Relaxed point defects in MgGa2O4 (Fd-3m)

Each is one defect in a periodic cell, named by the atoms that it adds and removes. Nearby atoms may have rearranged, and its site needn't be the most stable one. Unless it was free, the lattice is the bulk crystal's, which may come from another functional.

One O vacancy (Ga24Mg12O47), relaxed in HSE06:
83
Lattice="8.3374 4.1687 -4.1687 -12.5061 -12.5061 0 4.1687 12.5061 -8.3374" pbc="T T T"
Mg 5.212 9.374 -11.468
Mg 9.376 13.542 -11.463
Mg 1.076 5.23 -11.43
Ga -2.086 4.159 -10.426
Ga 4.117 6.242 -10.422
Ga 2.086 8.283 -10.42
Ga 6.249 12.496 -10.423
O -1.989 2.174 -10.327
O -0.087 4.073 -10.328
O 4.079 8.237 -10.32
O 6.348 10.511 -10.327
O 8.238 12.401 -10.331
O -6.16 -0.096 -8.424
O -0.101 2.17 -8.432
O -1.994 4.063 -8.436
Ga 2.084 6.242 -8.389
O 4.08 6.344 -8.426
O 2.186 8.237 -8.427
O 8.243 10.507 -8.439
Ga -4.17 -0.013 -8.343
Ga -2.092 2.075 -8.334
Ga -0.005 4.156 -8.339
O 1.986 4.247 -8.255
O 0.088 6.145 -8.256
Ga 4.175 8.331 -8.331
Ga 6.254 10.414 -8.336
O -2.185 0.084 -8.246
O -4.087 1.976 -8.25
O 6.162 8.425 -8.24
O 4.267 10.319 -8.239
Mg -3.13 -3.139 -7.298
Mg 1.039 1.029 -7.299
Mg 5.215 5.196 -7.291
O -4.087 0.078 -6.351
O 0.091 4.253 -6.354
O 1.988 6.146 -6.377
O -6.347 -2.193 -6.347
Ga -8.336 -2.092 -6.252
Ga -2.093 -0.008 -6.253
O -2.208 1.977 -6.35
Ga 2.085 4.161 -6.262
Ga 0.004 6.244 -6.261
Ga 6.254 8.325 -6.252
O 4.266 8.425 -6.344
O -4.263 -4.279 -6.157
O -1.996 -2.001 -6.158
O -0.103 -0.104 -6.162
O 2.179 2.168 -6.164
O 4.075 4.057 -6.162
O 6.352 6.335 -6.154
Mg -5.209 -1.065 -5.209
Mg -1.054 3.112 -5.219
Mg 3.118 7.281 -5.223
O -4.253 -6.174 -4.253
O -6.157 -4.279 -4.263
O -0.097 -2.002 -4.268
O -1.994 -0.112 -4.263
O 4.069 2.167 -4.266
O 2.176 4.064 -4.272
Ga -6.253 -6.268 -4.169
Ga -4.17 -4.184 -4.17
Ga -2.083 -2.102 -4.164
Ga -0.005 -0.011 -4.172
Ga 2.077 2.074 -4.178
Ga 4.165 4.157 -4.173
O -8.247 -6.36 -4.081
O -2.18 -4.097 -4.077
O -4.072 -2.199 -4.072
O 1.983 0.085 -4.078
O 0.088 1.978 -4.079
O 6.156 4.251 -4.077
O -8.247 -8.253 -2.186
O -6.357 -6.36 -2.184
O -4.077 -4.097 -2.18
O -2.178 -2.215 -2.178
O 0.091 0.082 -2.182
O 1.985 1.977 -2.188
Ga -8.347 -6.264 -2.091
Ga -4.164 -2.102 -2.083
Ga 0 2.07 -2.085
Mg -9.383 -9.392 -1.055
Mg -5.224 -5.224 -1.046
Mg -1.044 -1.061 -1.044
